Relaxed structures: Ba6GaBiSb

In Ba6GaBiSb, every Ga atom was replaced by Al, Cd or In. Each began in the structure of Ba6GaBiSb, and the atoms and the lattice relaxed within its symmetry.

Ba6GaBiSb (P-6), relaxed in PBEsol (VASP):
{"group": "P-6", "cell": {"a": 9.031, "c": 5.149}, "sites": [["Ba", "3j", 0.4284, 0.0039, 0], ["Ba", "3k", 0.2485, 0.2451, 0.5], ["Bi", "1d", "1/3", "2/3", 0.5], ["Ga", "1a", 0, 0, 0], ["Sb", "1f", "2/3", "1/3", 0.5]]}

Ba6AlBiSb (P-6), relaxed in PBEsol (VASP):
{"group": "P-6", "cell": {"a": 9.042, "c": 5.24}, "sites": [["Al", "1a", 0, 0, 0], ["Ba", "3j", 0.4272, 0.0037, 0], ["Ba", "3k", 0.2535, 0.25, 0.5], ["Bi", "1d", "1/3", "2/3", 0.5], ["Sb", "1f", "2/3", "1/3", 0.5]]}

Ba6CdBiSb (P-6), relaxed in PBEsol (VASP):
{"group": "P-6", "cell": {"a": 9.129, "c": 5.228}, "sites": [["Ba", "3j", 0.4263, 0.0037, 0], ["Ba", "3k", 0.258, 0.2546, 0.5], ["Bi", "1d", "1/3", "2/3", 0.5], ["Cd", "1a", 0, 0, 0], ["Sb", "1f", "2/3", "1/3", 0.5]]}

Ba6InBiSb (P-6), relaxed in PBEsol (VASP):
{"group": "P-6", "cell": {"a": 9.071, "c": 5.3}, "sites": [["Ba", "3j", 0.4277, 0.0035, 0], ["Ba", "3k", 0.257, 0.2533, 0.5], ["Bi", "1d", "1/3", "2/3", 0.5], ["In", "1a", 0, 0, 0], ["Sb", "1f", "2/3", "1/3", 0.5]]}
